Relaxed surfaces of Re2W9N18 (P-62m)

Miller indices refer to the conventional cell with roughly a = 5.0 Å, c = 13.9 Å. A slab's termination, or an adsorbate's site, needn't be the most stable one. Unless it was free, the lattice is the bulk crystal's, which may come from another functional.

A (0001) slab with N8W3 beyond the crystal's formula (N62Re6W30, net moment 3.1 μB), relaxed in r2SCAN:
98
Lattice="5.0013 0 0 0 8.6625 0 0 0 39.946" pbc="T T F"
N 0.002 0 7.142
Re 0.022 0 8.802
N 3.388 0 9.846
N 0.859 1.438 9.806
N 0.859 7.224 9.806
N 0.871 4.331 9.949
N 3.367 2.883 9.967
N 3.367 5.78 9.967
W 1.709 2.878 11.042
W 4.221 4.331 11.009
W 1.709 5.785 11.042
W 1.713 0 11.092
W 4.19 1.457 11.112
W 4.19 7.205 11.112
N 0.871 1.438 12.343
N 0.883 4.331 12.335
N 0.871 7.224 12.343
N 3.382 0 12.362
N 3.353 2.892 12.352
N 3.353 5.77 12.352
N 0.88 4.331 13.739
N 3.381 0 13.766
N 0.866 1.438 13.753
N 3.358 2.897 13.751
N 3.358 5.766 13.751
N 0.866 7.224 13.753
W 1.726 0 15.02
W 4.192 1.466 15.021
W 1.689 2.868 15.015
W 4.227 4.331 15.011
W 1.689 5.794 15.015
W 4.192 7.196 15.021
N 3.401 0 16.261
N 0.854 1.417 16.258
N 3.353 2.918 16.254
N 0.899 4.331 16.25
N 3.353 5.745 16.254
N 0.854 7.245 16.258
Re 0.035 0 17.466
Re 2.534 4.331 17.465
N 1.643 0 18.709
N 4.233 1.392 18.709
N 1.732 2.939 18.709
N 4.143 4.331 18.709
N 1.732 5.724 18.709
N 4.233 7.27 18.709
W 3.315 0 19.973
W 0.896 1.491 19.973
W 3.397 2.841 19.973
W 0.814 4.331 19.973
W 3.397 5.822 19.973
W 0.896 7.171 19.973
N 1.643 0 21.237
N 4.233 1.392 21.237
N 1.732 2.939 21.237
N 4.143 4.331 21.237
N 1.732 5.724 21.237
N 4.233 7.27 21.237
Re 0.035 0 22.48
Re 2.534 4.331 22.481
N 3.401 0 23.685
N 0.854 1.417 23.688
N 3.353 2.918 23.692
N 0.899 4.331 23.696
N 3.353 5.745 23.692
N 0.854 7.245 23.688
W 1.726 0 24.926
W 4.192 1.466 24.925
W 1.689 2.868 24.931
W 4.227 4.331 24.935
W 1.689 5.794 24.931
W 4.192 7.196 24.925
N 3.381 0 26.18
N 0.866 1.438 26.193
N 3.358 2.897 26.195
N 0.88 4.331 26.207
N 3.358 5.766 26.195
N 0.866 7.224 26.193
N 3.382 0 27.584
N 0.871 1.438 27.603
N 3.353 2.892 27.594
N 0.883 4.331 27.611
N 3.353 5.77 27.594
N 0.871 7.224 27.603
W 4.19 1.457 28.834
W 4.19 7.205 28.834
W 1.713 0 28.854
W 1.709 2.878 28.904
W 4.221 4.331 28.937
W 1.709 5.785 28.904
N 3.367 2.883 29.979
N 0.871 4.331 29.997
N 3.367 5.78 29.979
N 3.388 0 30.1
N 0.859 1.438 30.14
N 0.859 7.224 30.14
Re 0.022 0 31.144
N 0.002 0 32.804

A (0001) slab with N14Re2W6 beyond the crystal's formula (N50Re6W24), relaxed in r2SCAN:
80
Lattice="5.0013 0 0 0 8.6625 0 0 0 36.0593" pbc="T T F"
N 4.977 0 7.183
Re 4.972 0 8.843
N 4.141 1.434 9.836
N 4.141 7.229 9.836
N 1.605 0 9.865
N 1.629 2.892 9.978
N 4.12 4.331 9.957
N 1.629 5.77 9.978
W 3.25 0 11.146
W 3.305 2.874 11.092
W 0.761 4.331 11.096
W 3.305 5.788 11.092
W 0.822 1.497 11.169
W 0.822 7.166 11.169
N 1.576 0 12.416
N 4.13 1.41 12.396
N 1.651 2.917 12.435
N 4.115 4.331 12.419
N 1.651 5.746 12.435
N 4.13 7.253 12.396
Re 2.468 4.331 13.51
Re 4.948 0 13.584
N 3.327 0 14.826
N 0.759 1.403 14.821
N 3.255 2.939 14.821
N 0.86 4.331 14.828
N 3.255 5.724 14.821
N 0.759 7.26 14.821
W 1.644 0 16.063
W 4.104 1.468 16.064
W 1.606 2.865 16.065
W 4.147 4.331 16.06
W 1.606 5.798 16.065
W 4.104 7.194 16.064
N 3.3 0 17.327
N 0.777 1.433 17.327
N 3.281 2.901 17.326
N 0.797 4.331 17.327
N 3.281 5.762 17.326
N 0.777 7.229 17.327
N 3.3 0 18.732
N 0.777 1.433 18.732
N 3.281 2.901 18.733
N 0.797 4.331 18.733
N 3.281 5.762 18.733
N 0.777 7.229 18.732
W 1.644 0 19.996
W 4.104 1.468 19.996
W 1.606 2.865 19.994
W 4.147 4.331 20
W 1.606 5.798 19.994
W 4.104 7.194 19.996
N 3.327 0 21.233
N 0.759 1.403 21.238
N 3.255 2.939 21.238
N 0.86 4.331 21.231
N 3.255 5.724 21.238
N 0.759 7.26 21.238
Re 4.948 0 22.475
Re 2.468 4.331 22.549
N 1.576 0 23.643
N 1.651 2.917 23.624
N 4.115 4.331 23.64
N 1.651 5.746 23.624
N 4.13 1.41 23.663
N 4.13 7.253 23.663
W 3.25 0 24.913
W 0.822 1.497 24.89
W 0.822 7.166 24.89
W 3.305 2.874 24.968
W 0.761 4.331 24.964
W 3.305 5.788 24.968
N 1.629 2.892 26.081
N 4.12 4.331 26.102
N 1.629 5.77 26.081
N 1.605 0 26.194
N 4.141 1.434 26.223
N 4.141 7.229 26.223
Re 4.972 0 27.216
N 4.977 0 28.876

A (0001) slab with N10W3 beyond the crystal's formula (N64Re6W30, net moment 2.5 μB), relaxed in r2SCAN:
100
Lattice="5.0013 0 0 0 8.6625 0 0 0 39.946" pbc="T T F"
N 4.43 7.668 7.043
N 0.699 1.2 8.447
Re 4.782 8.254 8.548
N 0.852 1.416 9.807
N 0.859 7.208 9.825
N 3.345 8.655 9.848
N 3.378 2.84 9.985
N 0.854 4.308 9.964
N 3.353 5.77 9.983
W 1.715 2.897 11.047
W 4.202 4.334 11.023
W 4.175 1.438 11.115
W 1.691 5.779 11.064
W 4.176 7.209 11.121
W 1.701 8.655 11.101
N 0.863 1.439 12.329
N 0.87 4.336 12.347
N 3.362 2.885 12.361
N 3.343 5.766 12.364
N 0.858 7.221 12.352
N 3.355 8.658 12.369
N 0.857 1.439 13.746
N 0.87 4.334 13.749
N 3.355 2.898 13.757
N 3.35 5.764 13.762
N 0.855 7.223 13.759
N 3.367 8.66 13.77
W 1.715 0.001 15.022
W 4.182 1.467 15.022
W 1.679 2.866 15.017
W 4.219 4.33 15.021
W 1.679 5.795 15.025
W 4.181 7.195 15.027
N 3.392 0.001 16.263
N 0.844 1.418 16.259
N 3.342 2.916 16.258
N 0.89 4.328 16.259
N 3.345 5.745 16.263
N 0.843 7.247 16.263
Re 0.025 0.002 17.464
Re 2.525 4.331 17.465
N 1.633 0 18.709
N 4.223 1.393 18.709
N 1.722 2.939 18.709
N 4.133 4.331 18.709
N 1.722 5.723 18.709
N 4.223 7.271 18.709
W 3.305 0 19.973
W 0.887 1.491 19.973
W 3.387 2.84 19.973
W 0.804 4.331 19.973
W 3.387 5.822 19.973
W 0.886 7.172 19.973
N 1.633 0 21.237
N 4.223 1.393 21.237
N 1.722 2.939 21.237
N 4.133 4.331 21.237
N 1.722 5.723 21.237
N 4.223 7.271 21.237
Re 0.025 0.002 22.481
Re 2.525 4.331 22.481
N 3.392 0.001 23.683
N 0.844 1.418 23.687
N 3.342 2.916 23.687
N 0.89 4.328 23.687
N 3.345 5.745 23.683
N 0.843 7.247 23.683
W 1.715 0.001 24.924
W 4.182 1.467 24.924
W 1.679 2.866 24.929
W 4.219 4.33 24.925
W 1.679 5.795 24.921
W 4.181 7.195 24.919
N 0.857 1.439 26.2
N 3.355 2.898 26.189
N 0.87 4.334 26.197
N 3.35 5.764 26.184
N 0.855 7.223 26.186
N 3.367 8.66 26.176
N 0.863 1.439 27.617
N 3.362 2.885 27.585
N 0.87 4.336 27.599
N 3.343 5.766 27.582
N 0.858 7.221 27.594
N 3.355 8.658 27.577
W 4.175 1.438 28.831
W 4.176 7.209 28.825
W 1.701 8.655 28.845
W 1.715 2.897 28.899
W 4.202 4.334 28.923
W 1.691 5.779 28.882
N 3.378 2.84 29.961
N 0.854 4.308 29.982
N 3.353 5.77 29.963
N 0.852 1.416 30.139
N 0.859 7.208 30.121
N 3.345 8.655 30.098
Re 4.782 8.254 31.398
N 0.699 1.2 31.499
N 4.43 7.668 32.903
